CaZrAsBr (Pmmm)

CaZrAsBr was modelled from CaTiAsI (Pmm2; itself a randomly generated crystal) by replacing I by Br, then replacing Ti by Zr.

We optimised the atoms and lattice with plane-wave PBEsol, keeping the symmetry.

Computing times, on virtual CPUs of a shared Intel Xeon (Granite Rapids) server
Method | k-points | One run
PBEsol | 7×8×9 | 30 s on 1 CPU
One run is the wall time to compute the 4-atom cell from scratch, at fixed geometry with those k-points, plus any analysis of its bands, orbitals and charges, which differs between methods.

A machine-learned potential finds that this structure, once disturbed, distorts and gains at least 96 meV per atom. The relaxed crystal lies within 0.1 Å of the higher symmetry P4/mmm. In a test of crystals so near a higher symmetry, about one in twenty had stopped over 1 meV per atom short of its minimum. The density of states is a broadened average over interpolated bands, and can be 20% or more from the value at the Fermi level itself. The formation energy's elemental references include the Br2 molecule. The Fermi velocity is from interpolated bands, which at times puts it 10 to 20% too low.

The crystal is orthorhombic (Pmmm). Its primitive cell in POSCAR format:
CaZrAsBr
1.0
5.4552 0 0
0 4.0117 0
0 0 4.0936
Ca Zr As Br
1 1 1 1
Direct
0.5 0.5 0.941
0 0 0.4409
0.5 0 0.4409
0 0.5 0.941

Method | Formation energy (eV/atom) | Volume per atom (Å³) | Density of states at E_F (states/eV per atom) | Mean Fermi velocity (10⁵ m/s)
PBEsol | −0.961 | 22.40 | 0.71 | 5.1

It has no band gap in PBEsol, and the states at the Fermi level are mainly Zr d. The machine-learned potential PET-OMat-S has no result, as its relaxation didn't settle in 90 steps.